Relaxed structures from a DFT study of interstitial F at the coincidence interface of B20 CoSi(001) with Ta-terminated WC-type TaN(0001)

They can include metastable forms and reference structures, such as a clean host or a free molecule. Learned potentials proposed many of the starting structures, and made any amorphous part.

A slab (Co80FN63Si80Ta84, net moment 0.4 μB), relaxed in r2SCAN with the first 74 atoms held:
308
Lattice="8.7644 0 0 -4.3822 17.5288 0 0 0 33.45" pbc="T T F"
N 7.292 2.448 13.733
N 1.429 2.474 13.706
N 4.379 2.505 13.719
N -0.018 4.941 13.67
N 2.913 4.954 13.697
N 5.825 4.983 13.695
N -1.473 7.415 13.727
N 1.437 7.44 13.696
N 0.001 9.927 13.716
N 5.828 0.007 13.765
N 4.38 7.473 13.751
N 2.921 9.933 13.775
N 5.842 9.959 13.778
N -1.463 12.439 13.833
N 1.44 12.474 13.785
N 0.008 15.025 13.794
N -1.473 17.503 13.765
N 4.363 17.49 13.776
N 4.381 12.469 13.867
N -2.93 14.991 13.857
N 2.909 14.967 13.851
Ta 2.89 1.722 15.095
Ta 7.297 4.138 15.067
Ta 2.886 6.648 15.109
Ta -1.422 9.074 15.103
Ta 0.023 1.628 15.238
Ta 1.437 4.118 15.25
Ta 4.364 4.226 15.189
Ta 0.008 6.552 15.202
Ta 2.894 11.606 15.223
Ta -1.439 14.159 15.224
Ta -0.01 16.723 15.237
Ta 2.881 16.682 15.194
Ta 5.803 1.726 15.277
Ta 5.821 6.644 15.283
Ta 1.441 9.048 15.258
Ta 4.381 9.159 15.267
Ta 0.008 11.543 15.253
Ta 1.414 14.095 15.29
Ta 5.857 11.592 15.386
Ta 4.412 14.145 15.418
Ta -2.922 16.674 15.365
Co 3.571 2.941 17.19
Co 7.95 3.071 17.195
Co 3.635 7.631 17.232
Co -0.873 7.708 17.216
Si 7.155 0.812 17.318
Si 2.756 5.24 17.264
Si 7.116 5.425 17.272
Si 2.671 0.666 17.35
Si 2.774 9.882 17.358
Si -1.777 9.964 17.398
Co 3.743 12.031 17.443
Co -0.918 12.128 17.419
Co -0.904 16.055 17.429
Co 3.705 16.214 17.409
Si 2.769 14.113 17.507
Si 1.381 12.011 17.594
Si -1.949 14.087 17.613
Si 1.373 16.198 17.593
Si 1.377 7.549 17.685
Si 1.378 2.992 17.815
Si 5.741 3.105 17.772
Co 0.522 5.383 17.993
Co 4.878 5.384 18.036
Si 5.742 7.591 17.963
Co 0.504 9.844 18.002
Co 4.888 0.867 18.053
Co 0.491 0.895 18.177
Co 0.541 14.1 18.211
Si -3.023 16.18 18.212
Co 4.858 9.792 18.264
Si 5.747 11.91 18.281
Co 4.791 14.097 18.467
Ta -0.011 1.605 6.521
Ta 2.911 1.606 6.519
Ta 5.832 1.606 6.52
Ta 1.45 4.12 6.5
Ta 4.372 4.12 6.501
Ta 7.293 4.12 6.5
Ta -0.01 6.638 6.503
Ta 2.912 6.639 6.505
Ta 5.832 6.639 6.506
Ta -1.471 9.15 6.527
Ta 1.452 9.15 6.526
Ta 4.373 9.15 6.531
Ta -0.01 16.633 6.549
Ta 5.833 11.65 6.559
Ta -0.009 11.65 6.553
Ta 2.914 11.65 6.557
Ta -1.471 14.141 6.567
Ta 1.452 14.142 6.565
Ta 4.373 14.141 6.571
Ta -2.932 16.632 6.553
Ta 2.912 16.632 6.551
N 1.449 2.449 7.983
N 4.372 2.449 7.983
N 7.293 2.448 7.983
N -0.011 4.961 7.968
N 2.911 4.962 7.969
N 5.832 4.962 7.97
N -1.471 7.473 7.981
N 1.451 7.473 7.981
N 4.373 7.474 7.984
N -0.009 9.979 8.008
N 2.914 9.98 8.012
N 5.833 9.98 8.014
N -1.471 12.477 8.037
N 1.453 12.477 8.035
N 4.374 12.478 8.041
N -2.932 14.971 8.042
N -0.01 14.971 8.037
N 2.914 14.971 8.04
N -1.472 17.47 8.013
N 1.451 17.47 8.013
N 4.372 17.469 8.016
Ta -0.011 1.618 9.41
Ta 2.91 1.619 9.406
Ta 5.832 1.619 9.409
Ta 1.45 4.126 9.386
Ta 4.371 4.127 9.386
Ta 7.293 4.126 9.384
Ta -0.01 6.635 9.389
Ta 2.912 6.636 9.391
Ta 5.832 6.636 9.394
Ta -1.47 9.142 9.415
Ta 1.452 9.142 9.416
Ta 4.373 9.143 9.423
Ta -0.009 11.644 9.446
Ta -2.932 16.642 9.449
Ta -0.01 16.644 9.441
Ta 2.912 16.643 9.445
Ta 2.914 11.645 9.453
Ta 5.834 11.645 9.458
Ta -1.471 14.144 9.465
Ta 1.452 14.144 9.461
Ta 4.374 14.143 9.473
N 7.291 2.449 10.849
N 1.445 2.458 10.848
N 4.374 2.459 10.848
N -0.008 4.959 10.83
N 2.909 4.96 10.833
N 5.829 4.967 10.833
N -1.474 7.462 10.847
N 1.449 7.468 10.844
N 4.375 7.471 10.854
N -0.005 9.97 10.874
N 2.915 9.971 10.885
N 5.831 9.977 10.888
N -1.473 12.474 10.918
N 1.454 12.477 10.909
N 4.378 12.478 10.93
N -2.933 14.976 10.931
N -0.009 14.978 10.913
N 2.916 14.972 10.923
N -1.475 17.476 10.885
N 1.45 17.483 10.885
N 4.374 17.475 10.892
Ta -0.015 1.62 12.31
Ta 2.909 1.627 12.287
Ta 5.83 1.63 12.315
Ta 1.448 4.129 12.283
Ta 4.371 4.137 12.278
Ta 7.288 4.126 12.259
Ta -0.012 6.624 12.279
Ta 2.912 6.63 12.274
Ta 5.829 6.634 12.3
Ta -1.472 9.128 12.297
Ta 1.456 9.131 12.315
Ta 4.377 9.137 12.333
Ta -0.007 11.636 12.345
Ta 2.91 16.648 12.345
Ta -0.01 16.66 12.341
Ta 2.917 11.637 12.357
Ta 5.835 11.64 12.387
Ta -1.467 14.144 12.376
Ta 1.453 14.145 12.37
Ta 4.375 14.142 12.411
Ta -2.934 16.648 12.371
Co 2.654 4.356 19.346
Co 7.028 4.378 19.32
Si 3.552 2.196 19.437
Si 7.911 2.225 19.433
Si 3.535 6.64 19.414
Si -0.827 6.657 19.397
Co -1.704 8.827 19.432
Co 2.613 8.779 19.383
Co 2.621 17.487 19.429
Si -0.799 11.051 19.537
Co -1.684 17.501 19.517
Si 3.517 11.031 19.58
Co 2.608 13.117 19.562
Si -0.811 15.351 19.626
Si 3.489 15.407 19.646
Co -1.705 13.165 19.663
Si 0.515 4.416 20.171
Si 4.902 4.427 20.19
Si 0.512 8.826 20.215
Si 0.511 0.043 20.339
Si 4.909 0.023 20.291
Co 1.411 2.172 20.325
Co 5.784 2.163 20.296
Co 1.397 6.553 20.291
Co 5.794 6.572 20.281
Si 4.909 8.812 20.309
Co 1.401 10.928 20.433
Si 0.521 13.183 20.38
Co 5.796 10.95 20.453
Si 4.9 13.186 20.497
Co -2.973 15.338 20.512
Co 1.392 15.305 20.488
Co 3.606 3.116 21.575
Co 7.964 3.119 21.561
Si 2.714 5.24 21.613
Si 7.094 5.246 21.607
Co -0.772 7.483 21.575
Co 3.586 7.477 21.584
Si 2.715 0.878 21.703
Si 7.08 0.878 21.692
Si -1.645 9.623 21.701
Si 2.712 9.599 21.709
Co -0.767 11.862 21.733
Co 3.561 11.854 21.728
Co -0.767 16.269 21.737
Co 3.572 16.281 21.727
Si -1.657 14.024 21.828
Si 2.708 14.012 21.807
Si 1.335 3.062 22.447
Si 5.728 3.063 22.449
Co 0.468 5.299 22.485
Co 4.851 5.294 22.494
Si 1.353 7.428 22.459
Si 5.731 7.42 22.458
Co 0.46 0.922 22.567
Co 4.856 0.926 22.561
Co 0.471 9.661 22.572
Co 4.854 9.66 22.581
Si 1.347 11.803 22.584
Si 5.732 11.804 22.59
Si -3.053 16.216 22.59
Si 1.343 16.214 22.593
Co 0.48 14.062 22.681
Co 4.846 14.053 22.67
Co 2.651 4.368 23.768
Co 7.041 4.375 23.772
Co -1.726 8.72 23.811
Co 2.655 8.726 23.838
Co 2.659 0.004 23.859
Co 7.035 0.004 23.88
Si 3.544 2.247 23.878
Si 7.925 2.248 23.879
Si -0.829 6.595 23.867
Si 3.549 6.599 23.867
Co -1.725 13.12 23.927
Co 2.644 13.129 23.93
Si -0.831 10.967 23.959
Si 3.545 10.963 23.964
Si -0.835 15.387 24
Si 3.545 15.387 23.994
Si 4.903 0.082 24.744
Co 1.412 2.216 24.703
Co 5.795 2.223 24.698
Si 0.529 4.431 24.672
Si 4.913 4.436 24.668
Co 1.413 6.568 24.691
Co 5.796 6.574 24.693
Si 0.537 8.788 24.717
Si 4.919 8.791 24.724
Si 0.525 0.067 24.752
Co 1.41 10.942 24.78
Co 5.8 10.931 24.77
Si 0.521 13.173 24.798
Si 4.915 13.187 24.804
Co -2.965 15.358 24.801
Co 1.42 15.362 24.834
Co 3.545 3.162 25.967
Co 7.929 3.151 25.973
Co -0.827 7.497 25.981
Co 3.557 7.492 25.985
Co -0.849 11.847 26.065
Co 3.556 11.867 26.06
Co -0.798 16.313 26.071
Co 3.557 16.305 26.064
Si 2.673 5.282 26.249
Si 7.058 5.281 26.241
Si 2.67 0.925 26.297
Si 7.045 0.908 26.288
Si -1.7 9.622 26.302
Si 2.686 9.624 26.287
Si 2.695 14.034 26.314
Si -1.69 14.051 26.344
Co 4.853 1.026 26.832
Co 0.486 5.332 26.812
Co 4.871 5.338 26.809
Co 0.487 14.067 26.836
Co 0.484 0.989 26.854
Si 1.307 3.145 26.862
Si 5.695 3.162 26.85
Si 1.319 7.482 26.875
Si 5.699 7.487 26.882
Co 0.496 9.685 26.861
Co 4.877 9.687 26.876
Si 1.313 11.887 26.921
Si 5.692 11.872 26.943
Co 4.882 14.111 26.919
Si -3.05 16.309 26.936
Si 1.305 16.344 27.09
F 1.604 16.187 28.68

A slab (Co80FN63Si80Ta84, net moment 1.9 μB), relaxed in r2SCAN with the first 74 atoms held:
308
Lattice="8.7644 0 0 -4.3822 17.5288 0 0 0 33.45" pbc="T T F"
N 7.292 2.448 13.733
N 1.429 2.474 13.706
N 4.379 2.505 13.719
N -0.018 4.941 13.67
N 2.913 4.954 13.697
N 5.825 4.983 13.695
N -1.473 7.415 13.727
N 1.437 7.44 13.696
N 0.001 9.927 13.716
N 5.828 0.007 13.765
N 4.38 7.473 13.751
N 2.921 9.933 13.775
N 5.842 9.959 13.778
N -1.463 12.439 13.833
N 1.44 12.474 13.785
N 0.008 15.025 13.794
N -1.473 17.503 13.765
N 4.363 17.49 13.776
N 4.381 12.469 13.867
N -2.93 14.991 13.857
N 2.909 14.967 13.851
Ta 2.89 1.722 15.095
Ta 7.297 4.138 15.067
Ta 2.886 6.648 15.109
Ta -1.422 9.074 15.103
Ta 0.023 1.628 15.238
Ta 1.437 4.118 15.25
Ta 4.364 4.226 15.189
Ta 0.008 6.552 15.202
Ta 2.894 11.606 15.223
Ta -1.439 14.159 15.224
Ta -0.01 16.723 15.237
Ta 2.881 16.682 15.194
Ta 5.803 1.726 15.277
Ta 5.821 6.644 15.283
Ta 1.441 9.048 15.258
Ta 4.381 9.159 15.267
Ta 0.008 11.543 15.253
Ta 1.414 14.095 15.29
Ta 5.857 11.592 15.386
Ta 4.412 14.145 15.418
Ta -2.922 16.674 15.365
Co 3.571 2.941 17.19
Co 7.95 3.071 17.195
Co 3.635 7.631 17.232
Co -0.873 7.708 17.216
Si 7.155 0.812 17.318
Si 2.756 5.24 17.264
Si 7.116 5.425 17.272
Si 2.671 0.666 17.35
Si 2.774 9.882 17.358
Si -1.777 9.964 17.398
Co 3.743 12.031 17.443
Co -0.918 12.128 17.419
Co -0.904 16.055 17.429
Co 3.705 16.214 17.409
Si 2.769 14.113 17.507
Si 1.381 12.011 17.594
Si -1.949 14.087 17.613
Si 1.373 16.198 17.593
Si 1.377 7.549 17.685
Si 1.378 2.992 17.815
Si 5.741 3.105 17.772
Co 0.522 5.383 17.993
Co 4.878 5.384 18.036
Si 5.742 7.591 17.963
Co 0.504 9.844 18.002
Co 4.888 0.867 18.053
Co 0.491 0.895 18.177
Co 0.541 14.1 18.211
Si -3.023 16.18 18.212
Co 4.858 9.792 18.264
Si 5.747 11.91 18.281
Co 4.791 14.097 18.467
F 7.289 4.114 4.416
Ta 7.293 4.121 6.295
Ta 0 1.568 6.53
Ta 2.911 1.603 6.539
Ta 5.822 1.569 6.529
Ta 1.48 4.122 6.514
Ta 4.341 4.123 6.514
Ta 2.911 6.635 6.497
Ta 0.013 6.67 6.51
Ta 5.809 6.671 6.513
Ta -1.471 9.154 6.539
Ta 1.45 9.159 6.533
Ta 4.374 9.159 6.537
Ta 2.912 16.637 6.55
Ta -0.01 11.653 6.556
Ta 2.914 11.652 6.555
Ta 5.834 11.652 6.562
Ta -1.471 14.141 6.564
Ta 1.455 14.14 6.566
Ta 4.371 14.14 6.573
Ta -2.929 16.626 6.559
Ta -0.013 16.627 6.555
N 1.451 2.444 7.989
N 4.37 2.445 7.989
N 7.293 2.444 7.966
N -0.008 4.962 7.951
N 2.911 4.953 7.972
N 5.829 4.964 7.953
N -1.471 7.478 7.986
N 1.447 7.475 7.981
N 4.377 7.476 7.985
N -0.008 9.982 8.013
N 2.913 9.981 8.015
N 5.832 9.984 8.019
N -1.471 12.479 8.04
N 1.453 12.478 8.037
N 4.374 12.479 8.043
N -2.932 14.97 8.044
N -0.01 14.971 8.039
N 2.914 14.97 8.042
N -1.472 17.466 8.019
N 1.449 17.472 8.016
N 4.375 17.471 8.018
Ta -0.013 1.619 9.409
Ta 2.91 1.617 9.414
Ta 5.834 1.621 9.408
Ta 1.447 4.125 9.386
Ta 4.374 4.127 9.386
Ta 7.293 4.126 9.355
Ta -0.012 6.633 9.386
Ta 2.912 6.637 9.391
Ta 5.834 6.634 9.391
Ta -1.47 9.144 9.42
Ta 1.453 9.143 9.419
Ta 4.373 9.144 9.427
Ta -0.009 11.646 9.449
Ta -0.01 16.643 9.445
Ta 2.912 16.641 9.447
Ta 2.914 11.645 9.454
Ta 5.834 11.647 9.461
Ta -1.471 14.143 9.466
Ta 1.453 14.144 9.462
Ta 4.374 14.143 9.475
Ta -2.933 16.641 9.453
N 1.444 2.458 10.85
N 7.291 2.452 10.842
N -0.011 4.958 10.823
N 2.909 4.961 10.832
N 5.833 4.965 10.826
N -1.474 7.461 10.847
N 1.45 7.468 10.844
N 4.375 2.459 10.851
N 4.375 7.47 10.854
N -0.004 9.971 10.876
N 2.915 9.972 10.886
N 5.83 9.978 10.891
N -1.473 12.475 10.92
N 1.454 12.477 10.91
N 4.378 12.478 10.931
N -2.934 14.976 10.932
N -0.009 14.977 10.915
N 2.916 14.972 10.924
N -1.475 17.474 10.888
N 1.451 17.483 10.886
N 4.374 17.475 10.893
Ta -0.016 1.621 12.309
Ta 2.909 1.628 12.288
Ta 5.83 1.631 12.314
Ta 1.447 4.129 12.282
Ta 4.372 4.137 12.277
Ta 7.288 4.126 12.252
Ta -0.012 6.623 12.278
Ta 2.912 6.63 12.274
Ta 5.829 6.633 12.299
Ta -1.472 9.127 12.298
Ta 1.456 9.13 12.316
Ta 4.377 9.137 12.334
Ta -0.007 11.636 12.346
Ta 2.91 16.649 12.346
Ta -0.01 16.66 12.343
Ta 2.917 11.637 12.357
Ta 5.835 11.64 12.389
Ta -1.467 14.144 12.377
Ta 1.453 14.146 12.371
Ta 4.375 14.142 12.412
Ta -2.934 16.648 12.373
Co 2.654 4.357 19.347
Co 7.028 4.379 19.321
Si 3.553 2.198 19.438
Si 7.911 2.226 19.433
Si 3.536 6.64 19.416
Si -0.827 6.656 19.399
Co -1.705 8.826 19.433
Co 2.613 8.778 19.385
Co 2.62 17.488 19.428
Si -0.798 11.05 19.537
Co -1.684 17.503 19.516
Si 3.516 11.029 19.581
Co 2.608 13.116 19.561
Si -0.812 15.351 19.624
Si 3.489 15.407 19.643
Co -1.705 13.163 19.662
Si 0.515 4.417 20.173
Si 4.902 4.428 20.192
Si 0.512 8.826 20.216
Si 0.512 0.045 20.337
Si 4.908 0.025 20.29
Co 1.41 2.176 20.325
Co 5.784 2.165 20.296
Co 1.397 6.553 20.296
Co 5.795 6.572 20.285
Si 4.909 8.812 20.31
Co 1.4 10.926 20.435
Si 0.521 13.181 20.379
Co 5.796 10.948 20.453
Si 4.899 13.184 20.495
Co -2.973 15.337 20.509
Co 1.392 15.305 20.482
Co 3.605 3.117 21.578
Co 7.964 3.119 21.562
Si 2.716 5.241 21.618
Si 7.094 5.247 21.611
Co -0.771 7.484 21.579
Co 3.587 7.478 21.588
Si 2.715 0.881 21.702
Si 7.08 0.88 21.69
Si -1.645 9.623 21.703
Si 2.713 9.6 21.713
Co -0.769 11.859 21.732
Co 3.563 11.852 21.728
Co -0.77 16.271 21.731
Co 3.57 16.283 21.72
Si -1.658 14.021 21.823
Si 2.706 14.01 21.801
Si 1.337 3.065 22.448
Si 5.727 3.064 22.451
Co 0.468 5.301 22.489
Co 4.852 5.295 22.5
Si 1.354 7.431 22.464
Si 5.731 7.421 22.463
Co 0.463 0.926 22.565
Co 4.855 0.927 22.567
Co 0.472 9.663 22.577
Co 4.855 9.661 22.587
Si 1.346 11.803 22.585
Si 5.733 11.804 22.591
Si -3.055 16.218 22.583
Si 1.341 16.218 22.579
Co 0.48 14.06 22.67
Co 4.844 14.053 22.666
Co 2.652 4.368 23.777
Co 7.04 4.373 23.778
Co -1.726 8.723 23.815
Co 2.655 8.731 23.845
Co 2.656 0.002 23.862
Co 7.036 0.006 23.873
Si 3.545 2.248 23.882
Si 7.924 2.248 23.881
Si -0.829 6.597 23.874
Si 3.55 6.6 23.874
Co -1.725 13.125 23.928
Co 2.644 13.126 23.923
Si -0.829 10.973 23.963
Si 3.545 10.965 23.969
Si -0.843 15.383 23.98
Si 3.542 15.386 23.98
Si 0.52 0.068 24.746
Si 4.907 0.072 24.747
Co 1.411 2.215 24.707
Co 5.794 2.217 24.71
Si 0.53 4.434 24.676
Si 4.916 4.434 24.677
Co 1.414 6.571 24.698
Co 5.797 6.575 24.7
Si 0.537 8.795 24.725
Si 4.921 8.794 24.73
Co 5.805 10.934 24.774
Co 1.408 10.953 24.791
Si 0.528 13.189 24.806
Si 4.91 13.184 24.796
Co 1.415 15.349 24.795
Co -2.976 15.361 24.795
Co 3.551 3.152 25.977
Co 7.933 3.151 25.978
Co -0.827 7.502 25.987
Co 3.558 7.496 25.992
Co -0.832 11.877 26.07
Co 3.553 11.88 26.067
Co -0.83 16.305 26.055
Co 3.544 16.302 26.062
Si 2.675 0.931 26.284
Si 7.056 0.929 26.284
Si 2.676 5.28 26.252
Si 7.058 5.28 26.252
Si -1.701 9.632 26.311
Si 2.685 9.631 26.298
Si -1.697 14.048 26.326
Si 2.679 14.043 26.34
Co 0.488 5.335 26.817
Co 4.872 5.334 26.817
Co 0.488 0.985 26.856
Co 4.87 0.988 26.858
Si 1.311 3.146 26.866
Si 5.694 3.147 26.87
Si 1.319 7.486 26.881
Si 5.699 7.486 26.889
Co 0.493 9.695 26.871
Co 4.877 9.688 26.883
Si 1.319 11.89 26.947
Si 5.69 11.874 26.947
Co 0.489 14.111 26.916
Co 4.877 14.111 26.91
Si -3.071 16.305 26.932
Si 1.308 16.303 26.941

A slab (Co80FN63Si80Ta84, net moment 0.2 μB), relaxed in r2SCAN with the first 74 atoms held:
308
Lattice="8.7644 0 0 -4.3822 17.5288 0 0 0 33.45" pbc="T T F"
N 7.292 2.448 13.733
N 1.429 2.474 13.706
N 4.379 2.505 13.719
N -0.018 4.941 13.67
N 2.913 4.954 13.697
N 5.825 4.983 13.695
N -1.473 7.415 13.727
N 1.437 7.44 13.696
N 0.001 9.927 13.716
N 5.828 0.007 13.765
N 4.38 7.473 13.751
N 2.921 9.933 13.775
N 5.842 9.959 13.778
N -1.463 12.439 13.833
N 1.44 12.474 13.785
N 0.008 15.025 13.794
N -1.473 17.503 13.765
N 4.363 17.49 13.776
N 4.381 12.469 13.867
N -2.93 14.991 13.857
N 2.909 14.967 13.851
Ta 2.89 1.722 15.095
Ta 7.297 4.138 15.067
Ta 2.886 6.648 15.109
Ta -1.422 9.074 15.103
Ta 0.023 1.628 15.238
Ta 1.437 4.118 15.25
Ta 4.364 4.226 15.189
Ta 0.008 6.552 15.202
Ta 2.894 11.606 15.223
Ta -1.439 14.159 15.224
Ta -0.01 16.723 15.237
Ta 2.881 16.682 15.194
Ta 5.803 1.726 15.277
Ta 5.821 6.644 15.283
Ta 1.441 9.048 15.258
Ta 4.381 9.159 15.267
Ta 0.008 11.543 15.253
Ta 1.414 14.095 15.29
Ta 5.857 11.592 15.386
Ta 4.412 14.145 15.418
Ta -2.922 16.674 15.365
Co 3.571 2.941 17.19
Co 7.95 3.071 17.195
Co 3.635 7.631 17.232
Co -0.873 7.708 17.216
Si 7.155 0.812 17.318
Si 2.756 5.24 17.264
Si 7.116 5.425 17.272
Si 2.671 0.666 17.35
Si 2.774 9.882 17.358
Si -1.777 9.964 17.398
Co 3.743 12.031 17.443
Co -0.918 12.128 17.419
Co -0.904 16.055 17.429
Co 3.705 16.214 17.409
Si 2.769 14.113 17.507
Si 1.381 12.011 17.594
Si -1.949 14.087 17.613
Si 1.373 16.198 17.593
Si 1.377 7.549 17.685
Si 1.378 2.992 17.815
Si 5.741 3.105 17.772
Co 0.522 5.383 17.993
Co 4.878 5.384 18.036
Si 5.742 7.591 17.963
Co 0.504 9.844 18.002
Co 4.888 0.867 18.053
Co 0.491 0.895 18.177
Co 0.541 14.1 18.211
Si -3.023 16.18 18.212
Co 4.858 9.792 18.264
Si 5.747 11.91 18.281
Co 4.791 14.097 18.467
F -1.47 17.444 5.17
Ta -0.032 1.622 6.525
Ta 5.853 1.623 6.524
Ta 2.91 1.651 6.516
Ta 1.453 4.124 6.505
Ta 4.368 4.124 6.505
Ta 7.293 4.134 6.5
Ta -0.008 6.644 6.502
Ta 2.912 6.642 6.506
Ta 5.83 6.644 6.505
Ta -1.471 9.148 6.528
Ta 1.453 9.15 6.529
Ta 4.372 9.15 6.534
Ta -2.966 16.61 6.548
Ta 0.024 16.61 6.544
Ta -0.006 11.644 6.556
Ta 2.914 11.648 6.553
Ta 5.83 11.644 6.562
Ta -1.471 14.107 6.575
Ta 1.451 14.139 6.568
Ta 4.374 14.139 6.574
Ta 2.912 16.631 6.557
N 7.293 2.447 7.983
N 1.454 2.456 7.977
N 4.367 2.457 7.977
N -0.012 4.965 7.969
N 2.911 4.966 7.973
N 5.834 4.966 7.971
N -1.471 7.474 7.982
N 1.451 7.475 7.983
N 4.372 7.476 7.987
N -0.009 9.978 8.011
N 2.914 9.979 8.013
N 5.833 9.98 8.017
N -1.471 12.478 8.04
N 1.453 12.473 8.035
N 4.374 12.474 8.042
N -2.94 14.971 8.036
N -0.002 14.97 8.031
N 2.914 14.968 8.042
N -1.472 17.47 7.979
N 1.452 17.463 8.006
N 4.371 17.462 8.008
Ta -0.009 1.616 9.409
Ta 2.91 1.62 9.401
Ta 5.829 1.617 9.408
Ta 1.45 4.129 9.389
Ta 4.371 4.13 9.389
Ta 7.293 4.127 9.385
Ta -0.011 6.636 9.39
Ta 2.912 6.638 9.393
Ta 5.832 6.638 9.395
Ta -1.47 9.142 9.417
Ta 1.452 9.142 9.418
Ta 4.373 9.143 9.425
Ta -0.009 11.644 9.448
Ta -2.932 16.642 9.444
Ta -0.01 16.643 9.435
Ta 2.912 16.64 9.448
Ta 2.914 11.643 9.453
Ta 5.834 11.645 9.46
Ta -1.471 14.147 9.465
Ta 1.454 14.143 9.463
Ta 4.373 14.142 9.476
N 7.291 2.447 10.845
N 1.446 2.457 10.846
N 4.373 2.458 10.847
N -0.008 4.96 10.83
N 2.908 4.961 10.834
N 5.83 4.967 10.833
N -1.474 7.462 10.848
N 1.449 7.469 10.846
N 4.376 7.471 10.855
N -0.005 9.971 10.875
N 2.915 9.972 10.886
N 5.831 9.978 10.889
N -1.473 12.476 10.918
N 1.454 12.477 10.909
N 4.378 12.478 10.93
N -2.933 14.978 10.929
N -0.009 14.979 10.912
N 2.916 14.972 10.924
N -1.475 17.476 10.879
N 1.449 17.482 10.883
N 4.376 17.475 10.89
Ta -0.015 1.619 12.309
Ta 2.909 1.627 12.285
Ta 5.83 1.63 12.314
Ta 1.448 4.129 12.284
Ta 4.371 4.136 12.279
Ta 7.288 4.125 12.26
Ta -0.012 6.624 12.28
Ta 2.912 6.63 12.275
Ta 5.829 6.634 12.301
Ta -1.471 9.128 12.298
Ta 1.455 9.131 12.316
Ta 4.377 9.137 12.334
Ta -0.007 11.636 12.346
Ta 2.91 16.648 12.346
Ta -0.01 16.66 12.34
Ta 2.917 11.637 12.357
Ta 5.835 11.64 12.388
Ta -1.467 14.145 12.376
Ta 1.453 14.146 12.371
Ta 4.375 14.142 12.411
Ta -2.934 16.648 12.37
Co 2.654 4.357 19.347
Co 7.028 4.379 19.321
Si 3.553 2.198 19.438
Si 7.911 2.226 19.433
Si 3.536 6.639 19.417
Si -0.827 6.656 19.399
Co -1.705 8.826 19.433
Co 2.614 8.778 19.385
Co 2.62 17.488 19.428
Si -0.797 11.049 19.536
Co -1.684 17.502 19.517
Si 3.515 11.03 19.581
Co 2.608 13.117 19.561
Si -0.812 15.351 19.624
Si 3.489 15.407 19.643
Co -1.705 13.162 19.663
Si 0.515 4.417 20.173
Si 4.902 4.428 20.193
Si 0.512 8.825 20.216
Si 0.512 0.045 20.337
Si 4.908 0.026 20.29
Co 1.411 2.176 20.325
Co 5.784 2.165 20.296
Co 1.397 6.553 20.295
Co 5.795 6.572 20.286
Si 4.908 8.811 20.311
Co 1.399 10.925 20.436
Si 0.522 13.182 20.38
Co 5.797 10.948 20.452
Si 4.899 13.185 20.495
Co -2.973 15.337 20.51
Co 1.392 15.306 20.482
Co 3.605 3.117 21.578
Co 7.964 3.119 21.562
Si 2.716 5.241 21.619
Si 7.094 5.247 21.611
Co -0.77 7.484 21.579
Co 3.586 7.477 21.589
Si 2.715 0.881 21.703
Si 7.08 0.881 21.69
Si -1.645 9.622 21.703
Si 2.713 9.6 21.713
Co -0.769 11.857 21.73
Co 3.564 11.852 21.729
Co -0.771 16.271 21.731
Co 3.57 16.283 21.72
Si -1.658 14.021 21.823
Si 2.706 14.01 21.801
Si 1.337 3.065 22.448
Si 5.727 3.064 22.451
Co 0.468 5.301 22.489
Co 4.852 5.295 22.5
Si 1.354 7.431 22.464
Si 5.731 7.42 22.463
Co 0.463 0.926 22.565
Co 4.855 0.927 22.567
Co 0.472 9.665 22.577
Co 4.856 9.661 22.587
Si 1.346 11.805 22.585
Si 5.733 11.804 22.592
Si -3.055 16.219 22.583
Si 1.341 16.218 22.579
Co 0.481 14.06 22.669
Co 4.844 14.054 22.666
Co 2.652 4.368 23.777
Co 7.04 4.374 23.778
Co -1.726 8.723 23.815
Co 2.654 8.731 23.845
Co 2.656 0.002 23.863
Co 7.036 0.006 23.873
Si 3.545 2.249 23.882
Si 7.924 2.248 23.881
Si -0.829 6.597 23.874
Si 3.55 6.601 23.874
Co -1.726 13.125 23.928
Co 2.644 13.126 23.923
Si -0.829 10.973 23.964
Si 3.545 10.965 23.969
Si -0.843 15.382 23.981
Si 3.542 15.387 23.98
Si 0.52 0.069 24.746
Si 4.907 0.072 24.748
Co 1.411 2.215 24.707
Co 5.794 2.217 24.71
Si 0.53 4.434 24.676
Si 4.916 4.434 24.677
Co 1.414 6.572 24.698
Co 5.797 6.575 24.7
Si 0.537 8.796 24.725
Si 4.921 8.794 24.731
Co 5.804 10.934 24.775
Co 1.408 10.953 24.791
Si 0.528 13.189 24.806
Si 4.91 13.184 24.797
Co 1.415 15.35 24.795
Co -2.976 15.361 24.796
Co 3.551 3.152 25.977
Co 7.933 3.151 25.978
Co -0.827 7.502 25.987
Co 3.558 7.496 25.992
Co -0.832 11.877 26.07
Co 3.553 11.88 26.067
Co -0.83 16.305 26.056
Co 3.544 16.302 26.062
Si 2.675 0.931 26.285
Si 7.057 0.929 26.284
Si 2.676 5.281 26.251
Si 7.058 5.281 26.252
Si -1.701 9.633 26.312
Si 2.684 9.632 26.298
Si -1.697 14.048 26.326
Si 2.679 14.043 26.34
Co 0.488 5.335 26.817
Co 4.872 5.334 26.817
Co 0.488 0.986 26.856
Co 4.87 0.988 26.858
Si 1.311 3.147 26.866
Si 5.694 3.147 26.87
Si 1.319 7.487 26.881
Si 5.698 7.486 26.889
Co 0.493 9.695 26.871
Co 4.877 9.688 26.884
Si 1.319 11.891 26.947
Si 5.69 11.874 26.947
Co 0.489 14.111 26.916
Co 4.877 14.111 26.911
Si -3.071 16.306 26.932
Si 1.308 16.303 26.942
